Relaxed structures from a DFT study of NH3 adsorbed on Mo(110), with half a layer of O in threefold hollows (2×1)

They can include metastable forms and reference structures, such as a clean host or a free molecule. Learned potentials proposed many of the starting structures, and made any amorphous part.

A slab (H3Mo64NO8), relaxed in r2SCAN+rVV10 with the first 32 atoms held:
76
Lattice="10.8912 0 0 -3.6304 10.2683 0 0 0 25" pbc="T T F"
Mo 0.908 1.284 5
Mo 3.63 1.284 5
Mo 6.353 1.284 5
Mo 9.076 1.284 5
Mo 0 3.851 5
Mo 2.723 3.851 5
Mo 5.446 3.851 5
Mo 8.168 3.851 5
Mo -0.908 6.418 5
Mo 1.815 6.418 5
Mo 4.538 6.418 5
Mo 7.261 6.418 5
Mo -1.815 8.985 5
Mo 0.908 8.985 5
Mo 3.63 8.985 5
Mo 6.353 8.985 5
Mo 0 0 7.223
Mo 2.723 0 7.223
Mo 5.446 0 7.223
Mo 8.168 0 7.223
Mo -0.908 2.567 7.223
Mo 1.815 2.567 7.223
Mo 4.538 2.567 7.223
Mo 7.261 2.567 7.223
Mo -1.815 5.134 7.223
Mo 0.908 5.134 7.223
Mo 3.63 5.134 7.223
Mo 6.353 5.134 7.223
Mo -2.723 7.701 7.223
Mo 0 7.701 7.223
Mo 2.723 7.701 7.223
Mo 5.446 7.701 7.223
Mo 3.612 1.291 9.424
Mo 9.054 1.303 9.437
Mo 2.711 3.872 9.439
Mo 8.146 3.864 9.431
Mo 1.815 6.422 9.441
Mo 7.244 6.434 9.425
Mo 0.887 8.999 9.426
Mo 6.337 9.012 9.421
Mo 0.903 1.292 9.481
Mo 6.343 1.291 9.488
Mo -0.009 3.857 9.483
Mo 5.427 3.873 9.49
Mo -0.913 6.424 9.479
Mo 4.541 6.432 9.479
Mo -1.822 8.991 9.483
Mo 3.625 8.997 9.478
Mo 5.333 0.071 11.637
Mo 10.775 0.077 11.629
Mo 4.416 2.638 11.611
Mo 9.862 2.651 11.639
Mo 8.946 5.212 11.631
Mo 2.615 7.78 11.606
Mo 8.063 7.783 11.621
Mo 1.815 2.518 11.675
Mo 7.264 2.538 11.706
Mo 0.893 5.096 11.665
Mo 6.358 5.106 11.688
Mo 0.019 7.666 11.694
Mo 5.463 7.673 11.672
Mo -0.889 10.23 11.697
Mo 4.549 10.24 11.701
Mo 3.485 5.154 11.778
O 1.298 0.899 12.811
O 6.734 0.907 12.822
O 0.421 3.475 12.826
O 5.824 3.475 12.83
O -0.508 6.035 12.81
O 5.04 6.109 12.847
O -1.419 8.607 12.813
O 4.026 8.602 12.804
N 3.088 4.876 14.03
H 2.268 4.356 14.329
H 3.922 4.401 14.372
H 3.075 5.793 14.469

A slab (H3Mo64NO8), relaxed in r2SCAN+rVV10 with the first 32 atoms held:
76
Lattice="10.8912 0 0 -3.6304 10.2683 0 0 0 25" pbc="T T F"
Mo 0.908 1.284 5
Mo 3.63 1.284 5
Mo 6.353 1.284 5
Mo 9.076 1.284 5
Mo 0 3.851 5
Mo 2.723 3.851 5
Mo 5.446 3.851 5
Mo 8.168 3.851 5
Mo -0.908 6.418 5
Mo 1.815 6.418 5
Mo 4.538 6.418 5
Mo 7.261 6.418 5
Mo -1.815 8.985 5
Mo 0.908 8.985 5
Mo 3.63 8.985 5
Mo 6.353 8.985 5
Mo 0 0 7.223
Mo 2.723 0 7.223
Mo 5.446 0 7.223
Mo 8.168 0 7.223
Mo -0.908 2.567 7.223
Mo 1.815 2.567 7.223
Mo 4.538 2.567 7.223
Mo 7.261 2.567 7.223
Mo -1.815 5.134 7.223
Mo 0.908 5.134 7.223
Mo 3.63 5.134 7.223
Mo 6.353 5.134 7.223
Mo -2.723 7.701 7.223
Mo 0 7.701 7.223
Mo 2.723 7.701 7.223
Mo 5.446 7.701 7.223
Mo 3.608 1.303 9.437
Mo 9.058 1.291 9.425
Mo 2.701 3.864 9.431
Mo 8.156 3.872 9.439
Mo 1.799 6.434 9.425
Mo 7.261 6.422 9.44
Mo 0.891 9.012 9.421
Mo 6.333 8.999 9.426
Mo 0.898 1.291 9.488
Mo 6.349 1.292 9.481
Mo -0.018 3.873 9.49
Mo 5.436 3.857 9.483
Mo -0.905 6.432 9.478
Mo 4.533 6.424 9.479
Mo -1.821 8.998 9.478
Mo 3.623 8.991 9.483
Mo 5.329 0.077 11.629
Mo 10.778 0.071 11.637
Mo 9.862 2.638 11.611
Mo 4.416 2.651 11.639
Mo 3.501 5.212 11.631
Mo 2.617 7.783 11.621
Mo 8.06 7.78 11.605
Mo 1.818 2.538 11.706
Mo 7.261 2.518 11.676
Mo 0.913 5.106 11.688
Mo 6.339 5.096 11.665
Mo 0.017 7.673 11.672
Mo 5.464 7.666 11.694
Mo -0.897 10.24 11.701
Mo 4.556 10.23 11.697
Mo 8.93 5.154 11.778
O 1.289 0.907 12.822
O 6.744 0.899 12.811
O 0.378 3.475 12.83
O 5.866 3.475 12.826
O 4.938 6.035 12.81
O -0.405 6.109 12.847
O -1.42 8.602 12.804
O 4.026 8.607 12.812
N 8.53 4.882 14.03
H 7.708 4.365 14.329
H -1.529 4.405 14.373
H 8.521 5.8 14.467

A slab (H3Mo64NO8), relaxed in rev-vdW-DF2 with the first 32 atoms held:
76
Lattice="10.9054 0 0 -3.6351 10.2817 0 0 0 25.0325" pbc="T T F"
Mo 0.909 1.286 5.006
Mo 3.635 1.286 5.006
Mo 6.361 1.286 5.006
Mo 9.088 1.286 5.006
Mo 0 3.856 5.006
Mo 2.727 3.856 5.006
Mo 5.453 3.856 5.006
Mo 8.179 3.856 5.006
Mo -0.909 6.426 5.006
Mo 1.817 6.426 5.006
Mo 4.544 6.426 5.006
Mo 7.27 6.426 5.006
Mo -1.817 8.997 5.006
Mo 0.909 8.997 5.006
Mo 3.635 8.997 5.006
Mo 6.361 8.997 5.006
Mo 0 0 7.232
Mo 2.727 0 7.232
Mo 5.453 0 7.232
Mo 8.179 0 7.232
Mo -0.909 2.57 7.232
Mo 1.817 2.57 7.232
Mo 4.544 2.57 7.232
Mo 7.27 2.57 7.232
Mo -1.817 5.141 7.232
Mo 0.909 5.141 7.232
Mo 3.635 5.141 7.232
Mo 6.361 5.141 7.232
Mo -2.727 7.711 7.232
Mo 0 7.711 7.232
Mo 2.727 7.711 7.232
Mo 5.453 7.711 7.232
Mo 3.615 1.293 9.435
Mo 9.064 1.305 9.447
Mo 8.155 3.869 9.441
Mo 7.253 6.444 9.436
Mo 0.888 9.012 9.437
Mo 6.343 9.025 9.432
Mo 0.903 1.294 9.492
Mo 6.35 1.293 9.501
Mo -0.011 3.861 9.494
Mo 2.713 3.88 9.45
Mo 5.434 3.878 9.501
Mo -0.915 6.433 9.492
Mo 1.817 6.431 9.451
Mo 4.544 6.439 9.491
Mo -1.826 9.003 9.495
Mo 3.628 9.009 9.491
Mo 10.786 0.084 11.644
Mo 4.419 2.647 11.625
Mo 8.955 5.225 11.647
Mo 2.617 7.792 11.625
Mo 8.07 7.802 11.635
Mo 5.336 0.078 11.652
Mo 1.809 2.528 11.686
Mo 7.266 2.548 11.716
Mo 9.871 2.663 11.654
Mo 0.885 5.108 11.675
Mo 6.357 5.119 11.696
Mo 0.012 7.683 11.704
Mo 5.463 7.691 11.681
Mo -0.898 10.251 11.706
Mo 4.546 10.261 11.71
Mo 3.481 5.166 11.798
O 1.305 0.904 12.836
O 6.748 0.913 12.845
O -0.507 6.048 12.834
O -1.416 8.622 12.836
O 4.035 8.619 12.828
O 0.423 3.483 12.852
O 5.836 3.483 12.854
O 5.05 6.125 12.868
N 3.113 4.854 14.054
H 2.281 4.328 14.344
H 3.951 4.365 14.393
H 3.101 5.773 14.508

A slab (H3Mo64NO8), relaxed in vdW-DF2 with the first 32 atoms held:
76
Lattice="11.1831 0 0 -3.7277 10.5435 0 0 0 25.67" pbc="T T F"
Mo 0.932 1.318 5.134
Mo 3.727 1.318 5.134
Mo 6.523 1.318 5.134
Mo 9.319 1.318 5.134
Mo 0 3.954 5.134
Mo 2.796 3.954 5.134
Mo 5.592 3.954 5.134
Mo 8.387 3.954 5.134
Mo -0.932 6.59 5.134
Mo 1.864 6.59 5.134
Mo 4.66 6.59 5.134
Mo 7.456 6.59 5.134
Mo -1.864 9.226 5.134
Mo 0.932 9.226 5.134
Mo 3.727 9.226 5.134
Mo 6.523 9.226 5.134
Mo 0 0 7.417
Mo 2.796 0 7.417
Mo 5.592 0 7.417
Mo 8.387 0 7.417
Mo -0.932 2.636 7.417
Mo 1.864 2.636 7.417
Mo 4.66 2.636 7.417
Mo 7.456 2.636 7.417
Mo -1.864 5.272 7.417
Mo 0.932 5.272 7.417
Mo 3.727 5.272 7.417
Mo 6.523 5.272 7.417
Mo -2.796 7.907 7.417
Mo 0 7.907 7.417
Mo 2.796 7.907 7.417
Mo 5.592 7.907 7.417
Mo 0.931 1.328 9.735
Mo 3.708 1.326 9.675
Mo 6.515 1.325 9.744
Mo 9.295 1.34 9.688
Mo -0.007 3.961 9.737
Mo 2.783 3.981 9.693
Mo 5.575 3.978 9.745
Mo 8.363 3.969 9.681
Mo -0.935 6.597 9.734
Mo 1.865 6.595 9.693
Mo 4.663 6.603 9.738
Mo 7.439 6.609 9.676
Mo -1.868 9.232 9.738
Mo 0.911 9.242 9.678
Mo 3.725 9.24 9.734
Mo 6.505 9.257 9.671
Mo 11.045 0.081 11.942
Mo 4.515 2.71 11.92
Mo 9.168 5.352 11.945
Mo 2.668 7.988 11.924
Mo 8.263 8.001 11.931
Mo 5.459 0.076 11.951
Mo 1.871 2.576 11.989
Mo 7.469 2.599 12.02
Mo 10.105 2.729 11.951
Mo 0.928 5.223 11.98
Mo 6.542 5.237 11.999
Mo 0.033 7.864 12.007
Mo 5.624 7.876 11.983
Mo -0.901 10.498 12.011
Mo 4.683 10.509 12.015
Mo 3.547 5.291 12.106
O 1.333 0.912 13.133
O 6.916 0.922 13.143
O 0.428 3.555 13.148
O 5.979 3.56 13.149
O -0.522 6.188 13.131
O -1.452 8.828 13.134
O 4.136 8.827 13.125
O 5.185 6.272 13.164
N 3.249 4.959 14.459
H 2.436 4.436 14.785
H 4.094 4.477 14.771
H 3.249 5.872 14.912

A slab (H3Mo64NO8), relaxed in RPBE with the first 32 atoms held:
76
Lattice="10.9969 0 0 -3.6656 10.3679 0 0 0 25.2425" pbc="T T F"
Mo 0.917 1.297 5.048
Mo 3.665 1.297 5.048
Mo 6.415 1.297 5.048
Mo 9.164 1.297 5.048
Mo 0 3.888 5.048
Mo 2.749 3.888 5.048
Mo 5.499 3.888 5.048
Mo 8.247 3.888 5.048
Mo -0.917 6.48 5.048
Mo 1.833 6.48 5.048
Mo 4.582 6.48 5.048
Mo 7.331 6.48 5.048
Mo -1.833 9.072 5.048
Mo 0.917 9.072 5.048
Mo 3.665 9.072 5.048
Mo 6.415 9.072 5.048
Mo 0 0 7.293
Mo 2.749 0 7.293
Mo 5.499 0 7.293
Mo 8.247 0 7.293
Mo -0.917 2.592 7.293
Mo 1.833 2.592 7.293
Mo 4.582 2.592 7.293
Mo 7.331 2.592 7.293
Mo -1.833 5.184 7.293
Mo 0.917 5.184 7.293
Mo 3.665 5.184 7.293
Mo 6.415 5.184 7.293
Mo -2.749 7.776 7.293
Mo 0 7.776 7.293
Mo 2.749 7.776 7.293
Mo 5.499 7.776 7.293
Mo 3.645 1.306 9.518
Mo 9.14 1.316 9.525
Mo 2.735 3.913 9.534
Mo 8.223 3.902 9.52
Mo 1.834 6.484 9.536
Mo 7.313 6.498 9.515
Mo 0.895 9.088 9.517
Mo 6.396 9.101 9.512
Mo 0.911 1.305 9.572
Mo 6.404 1.303 9.58
Mo -0.01 3.894 9.574
Mo 5.48 3.911 9.582
Mo -0.922 6.487 9.571
Mo 4.582 6.492 9.578
Mo -1.84 9.079 9.574
Mo 3.659 9.084 9.57
Mo 5.384 0.078 11.744
Mo 10.879 0.085 11.735
Mo 4.457 2.679 11.72
Mo 9.955 2.682 11.741
Mo 9.033 5.27 11.736
Mo 2.64 7.866 11.715
Mo 8.142 7.867 11.726
Mo 1.822 2.544 11.787
Mo 7.328 2.562 11.811
Mo 0.894 5.144 11.775
Mo 6.415 5.158 11.792
Mo 0.012 7.742 11.8
Mo 5.511 7.749 11.781
Mo -0.905 10.332 11.804
Mo 4.585 10.34 11.807
Mo 3.514 5.203 11.911
O 1.319 0.902 12.943
O 6.807 0.911 12.95
O -0.506 6.091 12.94
O -1.423 8.687 12.942
O 4.076 8.685 12.935
O 0.42 3.501 12.956
O 5.902 3.506 12.958
O 5.107 6.17 12.978
N 3.108 4.942 14.233
H 2.274 4.43 14.529
H 3.931 4.456 14.6
H 3.094 5.865 14.672
